Relaxed structures: Fm-3m YH2(110) on I4/mmm ZrAl3(001)

5 cells of YH2(110) on 6 of ZrAl3(001), with [1-11] along [2-10]; the film is strained by +3.2% and −2.7% in the plane and −0.8% along its normal. The learned potential PET-MAD placed the film on the substrate, for up to three pairs of terminations. DFT then relaxed up to 6 Å on each side of the interface, with the rest of the substrate held and the rest of the film rigid, and the same atoms of each slab alone.

The interface (72 Al, 70 H, 35 Y and 24 Zr atoms), relaxed in r2SCAN+rVV10:
201
Lattice="3.994 7.988 0 -7.988 7.988 0 0 0 43.2" pbc="T T F"
Al -2 5.992 7.244
Al 1.994 5.992 7.244
Al -5.994 9.986 7.244
Al -2 9.986 7.244
Al 1.994 9.986 7.244
Al -2 13.98 7.244
Zr -0.002 3.992 7.416
Zr -3.996 7.986 7.416
Zr -0.001 7.986 7.416
Zr 3.993 7.986 7.416
Zr -3.995 11.98 7.416
Zr -0.001 11.98 7.416
Al 0 1.996 9.371
Al -1.996 3.995 9.371
Al 1.998 3.995 9.371
Al -3.994 5.99 9.371
Al 0 5.99 9.371
Al -5.99 7.989 9.371
Al -1.996 7.989 9.371
Al 1.998 7.989 9.371
Al -3.994 9.984 9.371
Al 0 9.984 9.371
Al -1.996 11.983 9.371
Al -3.994 13.978 9.371
Zr -3.99 3.992 11.387
Zr 0.004 3.992 11.387
Zr -7.984 7.986 11.387
Zr -3.99 7.986 11.387
Zr 0.004 7.986 11.387
Zr -3.99 11.98 11.387
Al -1.994 1.995 11.556
Al -5.988 5.989 11.556
Al -1.994 5.989 11.556
Al 2 5.989 11.556
Al -5.988 9.983 11.556
Al -1.994 9.983 11.556
Al 0 1.997 13.646
Al -1.997 3.994 13.646
Al 1.997 3.994 13.646
Al -3.994 5.991 13.646
Al 0 5.991 13.646
Al -5.991 7.988 13.646
Al -1.997 7.988 13.646
Al 1.997 7.988 13.646
Al -3.994 9.985 13.646
Al 0 9.985 13.646
Al -1.997 11.982 13.646
Al -3.994 13.979 13.646
Al 0 0 15.787
Al -3.994 3.994 15.787
Al 0 3.994 15.787
Al -3.994 7.988 15.787
Al 0 7.988 15.787
Al -3.994 11.982 15.787
Zr -1.997 1.997 15.899
Zr -5.991 5.991 15.899
Zr -1.997 5.991 15.899
Zr 1.997 5.991 15.899
Zr -5.991 9.985 15.899
Zr -1.997 9.985 15.899
Al -0.004 1.995 17.941
Al -1.994 3.979 17.93
Al 1.994 4.009 17.93
Al -3.998 5.982 17.915
Al 0.003 5.994 17.942
Al -5.999 7.999 17.925
Al -1.989 7.977 17.925
Al -3.99 9.993 17.914
Al -0.001 9.973 17.934
Al -1.997 11.982 17.919
Al -3.993 13.992 17.934
Al 1.997 7.988 17.956
Zr -5.979 6.029 19.948
Zr -2.02 5.97 19.934
Zr -2.01 9.947 19.948
Zr -5.968 10.006 19.932
Zr 2.018 5.998 20.007
Zr 1.976 9.979 20.007
Al -3.985 12.007 20.047
Al -0.01 11.957 20.049
Al 0.01 0.024 20.137
Al 0 3.995 20.099
Al -3.994 7.988 20.064
Al -0.011 7.964 20.139
Al -1.999 11.98 21.952
Al 0.095 2.072 22.148
Al -4.067 5.993 22.093
Al -3.923 9.981 22.09
Al -2.042 3.909 22.182
Al -0.095 5.916 22.152
Al -1.999 7.906 22.24
Al 1.998 7.99 22.212
Al -5.99 8.072 22.24
Al -5.946 12.067 22.179
Al -0.097 9.936 22.363
Al -3.897 14.028 22.362
Y -2.676 5.64 24.749
Y -0.376 0.647 24.843
Y 0.381 7.357 24.842
Y -5.303 10.352 24.751
Y -1.992 11.991 24.885
H -4.898 5.942 25.006
H -1.775 7.585 25.007
H -6.207 8.407 25.008
H -3.082 10.052 25.006
H 0.565 2.645 25.067
H -0.557 5.359 25.066
H 2.478 6.828 25.07
H 1.521 9.164 25.069
H 0.159 11.796 25.142
H -4.145 12.185 25.142
H -0.981 1.972 26.695
Y 0.004 4.002 26.676
H -2.176 4.433 26.666
H 0.988 6.032 26.695
H -3.364 6.78 26.666
Y -5.574 7.182 26.692
H -0.202 8.44 26.687
Y -2.406 8.811 26.691
H -4.616 9.212 26.666
Y 0.815 10.43 26.664
H -1.408 10.808 26.694
H -5.805 11.56 26.667
H -2.579 13.173 26.695
Y -4.801 13.551 26.665
H -3.785 15.54 26.687
Y -0.395 0.802 28.525
H 0.599 2.803 28.501
H -0.592 5.201 28.5
Y -2.788 5.609 28.523
H -4.983 5.992 28.507
H 2.599 6.786 28.498
Y 0.402 7.203 28.525
H -1.79 7.611 28.5
H -6.191 8.381 28.5
H 1.402 9.207 28.498
H -2.998 10 28.507
Y -5.193 10.383 28.523
H 0.203 11.602 28.499
H -4.189 12.378 28.5
Y -1.993 11.99 28.551
H -0.991 1.998 30.332
Y 0.004 4.002 30.332
H -2.196 4.41 30.332
H 0.999 6.008 30.332
H -3.388 6.79 30.332
Y -5.588 7.197 30.332
H -0.192 8.388 30.332
Y -2.393 8.795 30.332
H -4.592 9.203 30.332
Y 0.802 10.393 30.332
H -1.397 10.8 30.332
H -5.784 11.583 30.332
H -2.589 13.181 30.332
Y -4.789 13.588 30.332
H -3.793 15.593 30.332
Y -0.395 0.807 32.136
H 0.588 2.835 32.149
Y -2.791 5.6 32.136
H -5.003 6.031 32.149
Y 0.404 7.198 32.136
H -1.808 7.628 32.149
H 1.387 9.226 32.149
Y -5.188 10.393 32.136
Y -1.993 11.991 32.136
H -4.205 12.421 32.149
H -0.581 5.174 32.152
H 2.614 6.771 32.152
H -6.173 8.369 32.152
H -2.978 9.966 32.152
H 0.218 11.564 32.152
H -1.003 2.024 33.966
Y 0.005 4.004 34.021
H -2.186 4.39 33.964
H 1.009 5.987 33.964
H -3.4 6.817 33.966
Y -5.586 7.199 34.021
H -0.205 8.414 33.966
Y -2.391 8.797 34.021
H -4.582 9.183 33.964
Y 0.804 10.394 34.021
H -1.387 10.78 33.964
H -5.796 11.61 33.966
H -2.601 13.207 33.966
Y -4.788 13.589 34.021
H -3.784 15.573 33.964
Y -0.39 0.811 35.6
Y -2.786 5.604 35.6
Y 0.409 7.201 35.6
Y -5.182 10.396 35.6
Y -1.987 11.994 35.6
H 0.637 2.753 35.944
H -0.62 5.266 35.935
H -4.955 5.948 35.944
H 2.575 6.864 35.935
H -1.76 7.546 35.944
H -6.212 8.462 35.935
H 1.436 9.144 35.944
H -3.017 10.059 35.935
H 0.178 11.657 35.935
H -4.156 12.339 35.944

The strained slab of Fm-3m YH2(110) alone (70 H and 35 Y atoms), relaxed in r2SCAN+rVV10:
105
Lattice="3.994 7.988 0 -7.988 7.988 0 0 0 25.6" pbc="T T F"
H 0.625 2.765 7.231
H -0.616 5.244 7.233
H -4.966 5.96 7.231
H 2.58 6.841 7.233
H -1.771 7.558 7.231
H -6.207 8.439 7.233
H 1.424 9.155 7.231
H -3.012 10.036 7.233
H 0.183 11.634 7.233
H -4.167 12.35 7.231
Y -0.395 0.809 7.524
Y -2.791 5.602 7.524
Y 0.404 7.199 7.524
Y -5.188 10.394 7.524
Y -1.992 11.992 7.524
Y 0.004 4.003 9.13
Y -5.588 7.198 9.13
Y -2.393 8.796 9.13
Y 0.803 10.394 9.13
Y -4.789 13.589 9.13
H -1.005 2.024 9.153
H -2.183 4.385 9.154
H 1.012 5.982 9.154
H -3.402 6.817 9.153
H -0.206 8.414 9.153
H -4.579 9.177 9.154
H -1.384 10.775 9.154
H -5.798 11.61 9.153
H -2.603 13.207 9.153
H -3.78 15.568 9.154
Y -0.397 0.807 10.986
H 0.591 2.83 10.985
H -0.586 5.174 10.985
Y -2.793 5.6 10.986
H -5 6.025 10.985
H 2.609 6.772 10.985
Y 0.402 7.197 10.986
H -1.805 7.623 10.985
H -6.177 8.37 10.985
H 1.39 9.221 10.985
H -2.982 9.967 10.985
Y -5.189 10.392 10.986
H 0.213 11.565 10.985
Y -1.994 11.99 10.986
H -4.202 12.416 10.985
H -0.992 1.997 12.802
Y 0.003 4.001 12.802
H -2.197 4.409 12.803
H 0.998 6.007 12.803
H -3.389 6.789 12.802
Y -5.589 7.196 12.802
H -0.194 8.387 12.802
Y -2.394 8.794 12.802
H -4.593 9.202 12.803
Y 0.801 10.392 12.802
H -1.398 10.799 12.803
H -5.785 11.582 12.802
H -2.59 13.18 12.802
Y -4.79 13.587 12.802
H -3.795 15.592 12.803
Y -0.396 0.807 14.606
H 0.587 2.835 14.619
H -0.582 5.173 14.622
Y -2.792 5.599 14.606
H -5.005 6.03 14.619
H 2.613 6.77 14.622
Y 0.403 7.197 14.606
H -1.809 7.627 14.619
H -6.174 8.368 14.622
H 1.386 9.225 14.619
H -2.979 9.966 14.622
Y -5.189 10.392 14.606
H 0.216 11.563 14.622
Y -1.994 11.99 14.606
H -4.206 12.42 14.619
H -1.004 2.023 16.436
H -2.187 4.389 16.434
H 1.008 5.987 16.434
H -3.401 6.816 16.436
H -0.206 8.414 16.436
H -4.583 9.182 16.434
H -1.388 10.779 16.434
H -5.797 11.609 16.436
H -2.602 13.206 16.436
H -3.785 15.572 16.434
Y 0.004 4.003 16.491
Y -5.588 7.198 16.491
Y -2.392 8.796 16.491
Y 0.803 10.393 16.491
Y -4.789 13.588 16.491
Y -0.391 0.81 18.071
Y -2.787 5.603 18.071
Y 0.408 7.2 18.071
Y -5.183 10.395 18.071
Y -1.988 11.993 18.071
H 0.636 2.752 18.414
H -0.622 5.266 18.405
H -4.956 5.947 18.414
H 2.574 6.863 18.405
H -1.761 7.545 18.414
H -6.213 8.461 18.405
H 1.435 9.143 18.414
H -3.018 10.058 18.405
H 0.177 11.656 18.405
H -4.157 12.338 18.414

The interface (72 Al, 70 H, 35 Y and 24 Zr atoms), relaxed in r2SCAN+rVV10:
201
Lattice="3.994 7.988 0 -7.988 7.988 0 0 0 43.2" pbc="T T F"
Al -0.006 1.996 7.418
Al -2 3.993 7.42
Al 1.994 3.993 7.42
Al -4 5.99 7.418
Al -0.006 5.99 7.418
Al -5.994 7.987 7.42
Al -2 7.987 7.42
Al 1.994 7.987 7.42
Al -4 9.984 7.418
Al -0.006 9.984 7.418
Al -2 11.981 7.42
Al -4 13.978 7.418
Al -0.005 3.994 9.523
Al -3.999 7.988 9.523
Al -0.005 7.988 9.523
Al 3.989 7.988 9.523
Al -3.999 11.982 9.523
Al -0.005 11.982 9.523
Zr -2.001 5.99 9.619
Zr 1.993 5.99 9.619
Zr -5.995 9.984 9.619
Zr -2.001 9.984 9.619
Zr 1.993 9.984 9.619
Zr -2.001 13.978 9.619
Al -0.003 1.997 11.653
Al -2.001 3.994 11.653
Al 1.994 3.994 11.653
Al -3.997 5.99 11.653
Al -0.004 5.991 11.653
Al -5.995 7.988 11.653
Al -2.001 7.988 11.653
Al 1.993 7.988 11.653
Al -3.998 9.985 11.653
Al -0.004 9.985 11.653
Al -2.001 11.982 11.653
Al -3.998 13.978 11.653
Zr -1.997 1.997 13.671
Zr -5.991 5.991 13.671
Zr -1.997 5.991 13.671
Zr 1.997 5.991 13.671
Zr -5.991 9.985 13.671
Zr -1.997 9.985 13.671
Al 0 0 13.783
Al -3.994 3.994 13.783
Al 0 3.994 13.783
Al -3.994 7.988 13.783
Al 0 7.988 13.783
Al -3.994 11.982 13.783
Al 0 1.997 15.925
Al -1.997 3.994 15.925
Al 1.997 3.994 15.925
Al -3.994 5.991 15.925
Al 0 5.991 15.925
Al -5.991 7.988 15.925
Al -1.997 7.988 15.925
Al 1.997 7.988 15.925
Al -3.994 9.985 15.925
Al 0 9.985 15.925
Al -1.997 11.982 15.925
Al -3.994 13.979 15.925
Al -2.001 5.994 18.041
Al 2.001 5.987 18.039
Al -5.998 9.989 18.045
Al -1.99 9.98 18.045
Al -1.997 1.996 18.09
Al -5.991 5.99 18.09
Zr -3.992 4.009 18.157
Zr -0.001 4.009 18.18
Zr -4.001 7.985 18.179
Zr 0.001 7.971 18.18
Zr -3.987 11.984 18.18
Zr -3.996 15.959 18.157
Al -0.001 1.977 20.209
Al -2.063 4.043 20.247
Al 1.978 4.04 20.227
Al -0.001 5.99 20.24
Al -1.979 7.941 20.226
Al 2.062 7.936 20.246
Al -6.047 7.973 20.247
Al -3.994 9.984 20.17
Al 0.001 10.003 20.21
Al -1.94 11.994 20.249
Al -3.987 5.979 20.283
Al -4.002 13.988 20.285
Al -1.997 1.996 21.967
Al -1.936 9.933 22.12
Al -6.053 10.033 22.117
Zr -0.139 4.058 22.248
Zr 0.142 7.921 22.248
Zr -3.979 8.101 22.199
Zr -4.011 11.866 22.199
Al -1.997 13.977 22.165
Al 2.096 5.915 22.702
Al -2.099 6.062 22.668
Zr -7.902 8.056 22.709
Zr -0.09 11.907 22.72
H -0.65 3.861 24.365
H 0.646 8.11 24.365
H -3.65 8.634 24.353
H -4.34 11.323 24.351
H 0.154 1.344 24.567
H -6.8 7.303 24.587
H -0.154 10.625 24.566
H -1.183 12.652 24.584
Y 1.444 3.469 24.801
Y -1.446 8.496 24.8
Y 1.998 9.977 24.787
Y -4.457 6.694 24.912
Y -3.534 13.263 24.913
H 2.322 5.42 24.984
H -2.33 6.555 25
H -2.554 3.209 26.527
H 0.612 4.757 26.463
Y -1.566 5.171 26.458
Y 1.563 6.793 26.458
H -0.614 7.208 26.463
Y -7.245 8.363 26.538
H 2.552 8.754 26.527
Y -0.745 11.591 26.538
H -3.749 5.549 26.61
H -5.031 8.015 26.555
H -1.84 9.665 26.559
Y -3.995 9.977 26.59
H -6.149 10.288 26.559
H -2.957 11.939 26.553
H -4.242 14.405 26.611
Y 1.191 3.587 28.33
H -1.003 4.009 28.332
H 2.172 5.616 28.306
H -2.176 6.348 28.305
H 1 7.955 28.332
Y -1.193 8.377 28.33
H -3.408 8.797 28.349
Y 1.996 9.976 28.33
H 0.196 1.573 28.36
Y -4.403 6.776 28.353
H -6.605 7.199 28.37
H -0.199 10.391 28.359
H -4.583 11.155 28.35
H -1.386 12.753 28.37
Y -3.589 13.176 28.353
H -2.594 3.178 30.168
H 0.601 4.776 30.168
Y -1.6 5.183 30.167
H -3.799 5.59 30.168
Y 1.596 6.78 30.167
H -0.604 7.188 30.168
H -4.991 7.971 30.168
Y -7.191 8.378 30.167
H 2.591 8.786 30.168
H -1.796 9.568 30.168
Y -3.996 9.975 30.167
H -6.196 10.383 30.168
Y -0.801 11.573 30.167
H -3 11.981 30.168
H -4.192 14.361 30.168
H 0.212 1.561 31.987
Y 1.197 3.586 31.971
H -1.015 4.016 31.985
H 2.18 5.614 31.985
H -2.184 6.354 31.987
Y -4.394 6.781 31.971
H -6.607 7.211 31.985
H 1.011 7.952 31.987
Y -1.199 8.378 31.971
H -3.411 8.809 31.985
Y 1.996 9.976 31.971
H -0.216 10.406 31.985
H -4.581 11.147 31.987
H -1.386 12.745 31.987
Y -3.596 13.171 31.971
H -2.607 3.204 33.801
H 0.589 4.802 33.801
H -3.789 5.57 33.8
H -0.594 7.168 33.8
H -5.003 7.997 33.801
H 2.601 8.766 33.8
H -1.808 9.595 33.801
H -6.186 10.363 33.8
H -2.99 11.961 33.8
H -4.204 14.388 33.801
Y -1.598 5.184 33.857
Y 1.597 6.782 33.857
Y -7.19 8.38 33.857
Y -3.994 9.977 33.857
Y -0.799 11.575 33.857
Y 1.202 3.589 35.436
Y -4.389 6.784 35.436
Y -1.194 8.382 35.436
Y 2.001 9.979 35.436
Y -3.59 13.174 35.436
H 0.173 1.654 35.771
H -0.966 3.934 35.78
H 2.229 5.531 35.78
H -2.224 6.447 35.771
H -6.558 7.129 35.78
H 0.972 8.045 35.771
H -3.363 8.726 35.78
H -0.168 10.324 35.78
H -4.62 11.24 35.771
H -1.425 12.837 35.771
